Relaxed structures from a DFT study of Si on Hf's site next to Si on Hf's site in HfO2 (Pca21)

They can include metastable forms, forms that only their symmetry keeps from distorting, and reference structures, such as a clean host or a free molecule. Many lattices were held, and may come from another functional. Learned potentials proposed many of the starting structures, and made any amorphous part.

A supercell with the defect (30 Hf, 64 O and 2 Si atoms), relaxed in HSE06:
96
Lattice="10.4922 0 0 0 5.0301 10.1176 5.2461 -10.0602 0" pbc="T T T"
Hf 5.421 -3.812 0.018
Hf 2.775 -1.213 0.006
Hf 8.002 -1.135 0.016
Hf 10.634 -8.913 0.058
Hf 8.027 -6.235 0.057
O 6.661 -5.167 1.247
O 11.915 -5.197 1.226
O 4.032 -4.869 1.208
O 1.375 -0.212 1.211
O 9.236 0.203 1.23
O 9.3 -4.858 1.266
O 6.608 -0.181 1.361
O 3.989 0.218 1.363
O 5.954 -7.806 1.68
O 11.169 -7.809 1.748
O 3.345 -2.235 1.734
O 8.531 -2.223 1.719
O 13.787 -7.212 1.779
O 5.905 -2.828 1.83
O 11.19 -2.849 1.801
O 8.545 -7.199 1.868
Hf 5.046 -6.209 2.506
Hf 10.286 -6.197 2.543
Hf 7.662 -3.855 2.528
Hf 12.923 -3.833 2.511
Hf 10.197 -1.177 2.494
Hf 2.33 1.107 2.582
Hf 7.547 1.233 2.609
Hf 4.925 -1.132 2.685
O 11.19 0.184 3.55
O 8.643 -0.031 3.747
O 6.417 -5.205 3.782
O 11.685 -5.134 3.81
O 9.048 -4.908 3.813
O 3.802 -4.829 3.783
O 3.188 -0.351 3.772
O 5.834 0.307 3.893
O 7.161 -7.85 4.349
O 14.966 -7.247 4.261
O 7.084 -2.778 4.259
O 9.778 -2.236 4.306
O 12.31 -7.828 4.423
O 9.829 -7.367 4.426
O 12.451 -2.675 4.416
O 4.458 -2.172 4.461
Hf 8.08 -6.238 5.09
Hf 13.296 -6.176 5.084
Hf 5.424 -3.868 5.065
Hf 10.709 -3.814 5.11
Si 2.886 -1.406 5.08
Hf 10.668 1.24 5.113
Hf 8.082 -1.303 5.189
Si 5.523 1.466 5.152
O 1.768 -0.257 5.974
O 4.375 0.451 6.121
O 6.696 -5.223 6.307
O 9.364 -4.854 6.341
O 14.584 -4.849 6.335
O 6.824 -0.186 6.348
O 9.45 0.079 6.323
O 12.002 -5.164 6.368
O 3.357 -2.042 6.665
O 6.021 2.224 6.679
O 6.029 -2.813 6.805
O 8.68 2.789 6.79
O 11.263 -2.849 6.888
O 8.675 -2.276 6.908
O 0.807 2.127 6.886
O 3.369 2.904 6.904
Hf 5.165 -1.057 7.438
Hf 2.59 1.113 7.402
Hf 10.375 -6.207 7.606
Hf 15.596 -6.242 7.611
Hf 7.702 -3.901 7.626
Hf 13.015 -3.768 7.608
Hf 7.753 1.164 7.604
Hf 10.356 -1.244 7.673
O 11.765 -0.178 8.738
O 3.868 0.179 8.732
O 6.444 -5.208 8.829
O 14.316 -4.88 8.826
O 6.449 -0.159 8.84
O 11.712 -5.178 8.887
O 9.086 -4.853 8.892
O 9.086 0.159 8.86
O 4.482 -2.217 9.221
O 7.129 2.227 9.297
O 7.158 -2.855 9.366
O 12.384 -2.831 9.367
O 9.78 -2.182 9.435
O 1.931 2.16 9.368
O 9.766 2.84 9.371
O 4.558 2.864 9.362
Hf 5.389 -3.841 10.095
Hf 13.313 -1.168 10.065
Hf 10.705 1.18 10.091

A supercell with the defect (30 Hf, 64 O and 2 Si atoms), relaxed in PBEsol:
96
Lattice="10.4922 0 0 0 5.0301 10.1176 5.2461 -10.0602 0" pbc="T T T"
Hf 10.638 -8.914 0.049
Hf 8.039 -6.232 0.036
Hf 8.007 -1.137 0.013
O 6.645 -5.186 1.236
O 11.897 -5.215 1.23
O 4.016 -4.854 1.208
O 1.36 -0.227 1.217
O 9.218 0.225 1.249
O 9.285 -4.843 1.269
O 6.599 -0.202 1.362
O 3.981 0.226 1.361
O 5.949 -7.822 1.694
O 3.337 -2.225 1.739
O 8.523 -2.208 1.737
O 11.168 -7.823 1.755
O 13.782 -7.198 1.79
O 11.185 -2.864 1.811
O 5.899 -2.848 1.833
O 8.543 -7.187 1.873
Hf 5.051 -6.201 2.49
Hf 10.294 -6.197 2.535
Hf 7.667 -3.87 2.509
Hf 12.928 -3.841 2.499
Hf 10.204 -1.175 2.49
Hf 2.335 1.108 2.58
Hf 7.557 1.221 2.598
Hf 4.931 -1.139 2.671
O 11.207 0.17 3.56
O 6.448 -5.228 3.78
O 11.711 -5.155 3.811
O 9.077 -4.89 3.82
O 3.83 -4.809 3.782
O 3.19 -0.347 3.772
O 8.678 0.004 3.781
O 5.845 0.292 3.872
O 14.975 -7.224 4.263
O 7.09 -2.793 4.253
O 9.784 -2.217 4.322
O 7.164 -7.87 4.371
O 12.326 -7.847 4.445
O 9.841 -7.364 4.432
O 12.455 -2.696 4.419
O 4.47 -2.164 4.48
Hf 8.086 -6.241 5.076
Hf 13.299 -6.165 5.069
Hf 5.431 -3.882 5.051
Hf 10.707 -3.824 5.091
Si 2.891 -1.406 5.089
Hf 10.639 1.236 5.104
Hf 8.068 -1.303 5.184
Si 5.547 1.441 5.165
O 1.712 -0.282 5.998
O 4.327 0.434 6.115
O 6.678 -5.238 6.307
O 9.341 -4.833 6.346
O 14.568 -4.833 6.338
O 6.777 -0.148 6.298
O 9.408 0.107 6.342
O 11.981 -5.183 6.367
O 3.344 -2.041 6.695
O 6.003 2.21 6.715
O 6.032 -2.814 6.804
O 8.667 2.809 6.801
O 11.249 -2.868 6.891
O 8.657 -2.242 6.925
O 0.788 2.112 6.899
O 3.359 2.913 6.911
Hf 5.155 -1.061 7.432
Hf 2.581 1.112 7.397
Hf 10.37 -6.197 7.599
Hf 15.596 -6.237 7.603
Hf 7.704 -3.905 7.613
Hf 13.008 -3.783 7.603
Hf 10.375 -1.225 7.644
Hf 7.759 1.16 7.588
O 11.785 -0.187 8.747
O 3.886 0.198 8.739
O 6.459 -5.217 8.833
O 14.332 -4.869 8.835
O 6.475 -0.18 8.822
O 11.726 -5.188 8.886
O 9.098 -4.838 8.893
O 9.11 0.177 8.866
O 4.498 -2.201 9.232
O 7.145 2.208 9.313
O 7.169 -2.869 9.377
O 12.397 -2.848 9.38
O 9.801 -2.166 9.43
O 1.941 2.151 9.367
O 4.568 2.88 9.373
O 9.776 2.857 9.39
Hf 5.393 -3.846 10.093
Hf 13.315 -1.164 10.058
Hf 5.424 1.208 10.113
Hf 10.706 1.175 10.082
Hf 2.779 3.826 10.116

A supercell with the defect (30 Hf, 64 O and 2 Si atoms), relaxed in RPBE:
96
Lattice="10.4922 0 0 0 5.0301 10.1176 5.2461 -10.0602 0" pbc="T T T"
Hf 10.642 -8.912 0.043
Hf 8.049 -6.23 0.019
Hf 8.009 -1.136 0.013
O 6.636 -5.201 1.22
O 11.887 -5.23 1.221
O 4.007 -4.844 1.198
O 1.354 -0.242 1.215
O 9.277 -4.832 1.261
O 9.207 0.243 1.255
O 6.593 -0.221 1.364
O 3.979 0.236 1.362
O 5.946 -7.833 1.71
O 3.332 -2.219 1.746
O 11.166 -7.832 1.762
O 13.774 -7.185 1.81
O 5.888 -2.866 1.847
O 11.176 -2.88 1.831
O 8.514 -2.196 1.756
O 8.536 -7.175 1.89
Hf 5.056 -6.198 2.481
Hf 10.299 -6.199 2.53
Hf 7.67 -3.878 2.498
Hf 12.933 -3.845 2.49
Hf 10.212 -1.178 2.486
Hf 2.346 1.107 2.586
Hf 7.56 1.217 2.596
Hf 4.935 -1.146 2.674
O 11.222 0.153 3.563
O 6.471 -5.248 3.772
O 11.727 -5.171 3.804
O 9.096 -4.875 3.816
O 3.847 -4.793 3.774
O 3.189 -0.348 3.785
O 8.702 0.035 3.799
O 5.853 0.282 3.87
O 14.986 -7.209 4.276
O 7.092 -2.795 4.252
O 9.79 -2.198 4.341
O 9.851 -7.377 4.442
O 12.462 -2.699 4.43
O 1.927 2.169 4.398
O 4.478 -2.15 4.51
O 7.089 2.196 4.473
Hf 5.432 -3.887 5.041
Hf 8.091 -6.245 5.067
Hf 13.297 -6.163 5.06
Hf 10.706 -3.825 5.079
Si 2.886 -1.406 5.097
Hf 10.622 1.225 5.09
Hf 8.055 -1.293 5.173
Si 5.555 1.418 5.178
O 12.162 -0.312 6.003
O 4.295 0.434 6.095
O 6.664 -5.252 6.297
O 9.323 -4.816 6.336
O 14.553 -4.817 6.332
O 6.741 -0.123 6.258
O 9.379 0.126 6.339
O 11.963 -5.198 6.358
O 3.325 -2.029 6.715
O 5.982 2.195 6.74
O 6.022 -2.824 6.816
O 8.647 2.831 6.823
O 11.228 -2.889 6.908
O 8.631 -2.208 6.941
O 0.761 2.087 6.917
O 3.336 2.93 6.932
Hf 5.149 -1.063 7.421
Hf 2.576 1.109 7.384
Hf 10.367 -6.191 7.593
Hf 15.6 -6.237 7.598
Hf 7.707 -3.903 7.605
Hf 13.006 -3.792 7.597
Hf 10.389 -1.21 7.616
Hf 7.759 1.161 7.578
O 11.806 -0.201 8.736
O 3.904 0.216 8.728
O 6.475 -5.228 8.826
O 14.347 -4.856 8.832
O 6.497 -0.202 8.802
O 11.739 -5.201 8.878
O 9.111 -4.823 8.887
O 9.131 0.196 8.855
O 4.518 -2.184 9.248
O 7.164 2.189 9.333
O 7.186 -2.884 9.395
O 12.418 -2.867 9.398
O 9.824 -2.149 9.435
O 1.958 2.136 9.38
O 4.586 2.897 9.389
O 9.794 2.876 9.416
Hf 5.398 -3.847 10.093
Hf 13.318 -1.164 10.052
Hf 5.426 1.203 10.1
Hf 10.708 1.172 10.074
Hf 2.783 3.828 10.11

A supercell with the defect (30 Hf, 64 O and 2 Si atoms), relaxed in r2SCAN:
96
Lattice="10.4922 0 0 0 5.0301 10.1176 5.2461 -10.0602 0" pbc="T T T"
Hf 8.031 -6.231 0.042
Hf 5.422 -3.819 0.004
Hf 2.778 -1.206 0.002
Hf 8.003 -1.135 0.015
Hf 10.636 -8.913 0.053
O 6.649 -5.179 1.241
O 11.901 -5.21 1.224
O 4.019 -4.857 1.205
O 1.367 -0.223 1.215
O 9.223 0.22 1.241
O 9.287 -4.846 1.265
O 6.602 -0.195 1.365
O 3.985 0.225 1.364
O 5.952 -7.815 1.691
O 3.341 -2.227 1.741
O 8.526 -2.213 1.732
O 11.169 -7.816 1.755
O 13.784 -7.202 1.787
O 11.186 -2.859 1.81
O 5.9 -2.839 1.835
O 8.541 -7.19 1.875
Hf 5.05 -6.203 2.495
Hf 10.291 -6.195 2.535
Hf 7.666 -3.863 2.516
Hf 12.926 -3.839 2.501
Hf 10.203 -1.177 2.492
Hf 2.337 1.107 2.585
Hf 7.555 1.228 2.602
Hf 4.93 -1.136 2.681
O 11.199 0.175 3.556
O 6.439 -5.221 3.781
O 11.701 -5.148 3.807
O 9.068 -4.893 3.817
O 3.821 -4.815 3.78
O 3.185 -0.35 3.781
O 8.664 -0.006 3.77
O 5.837 0.299 3.891
O 14.971 -7.234 4.263
O 7.085 -2.783 4.255
O 9.783 -2.224 4.317
O 7.164 -7.863 4.367
O 12.315 -7.835 4.435
O 9.833 -7.367 4.426
O 12.454 -2.685 4.419
O 4.462 -2.168 4.477
Hf 8.08 -6.236 5.08
Hf 13.295 -6.169 5.072
Hf 5.426 -3.876 5.056
Hf 10.706 -3.821 5.097
Si 2.881 -1.41 5.084
Hf 10.649 1.236 5.108
Hf 8.073 -1.301 5.186
Si 5.526 1.459 5.153
O 1.731 -0.277 5.985
O 4.351 0.452 6.115
O 6.682 -5.235 6.305
O 9.349 -4.843 6.341
O 14.57 -4.837 6.334
O 6.802 -0.18 6.331
O 9.423 0.095 6.333
O 11.988 -5.178 6.366
O 3.347 -2.037 6.68
O 6.011 2.213 6.692
O 6.027 -2.819 6.81
O 8.671 2.8 6.796
O 11.255 -2.862 6.892
O 8.666 -2.26 6.918
O 0.793 2.116 6.898
O 3.36 2.912 6.911
Hf 5.159 -1.06 7.432
Hf 2.586 1.112 7.396
Hf 10.374 -6.203 7.601
Hf 15.596 -6.239 7.605
Hf 7.705 -3.905 7.618
Hf 13.013 -3.777 7.603
Hf 7.757 1.16 7.592
Hf 10.369 -1.233 7.653
O 11.78 -0.185 8.737
O 3.882 0.193 8.732
O 6.456 -5.217 8.83
O 14.328 -4.872 8.83
O 6.466 -0.174 8.832
O 11.721 -5.185 8.885
O 9.097 -4.842 8.892
O 9.103 0.172 8.861
O 4.492 -2.208 9.229
O 7.138 2.217 9.305
O 7.167 -2.864 9.375
O 12.393 -2.841 9.377
O 9.794 -2.17 9.436
O 1.94 2.153 9.373
O 4.566 2.874 9.371
O 9.773 2.852 9.386
Hf 5.393 -3.844 10.095
Hf 13.313 -1.163 10.058
Hf 10.704 1.176 10.083
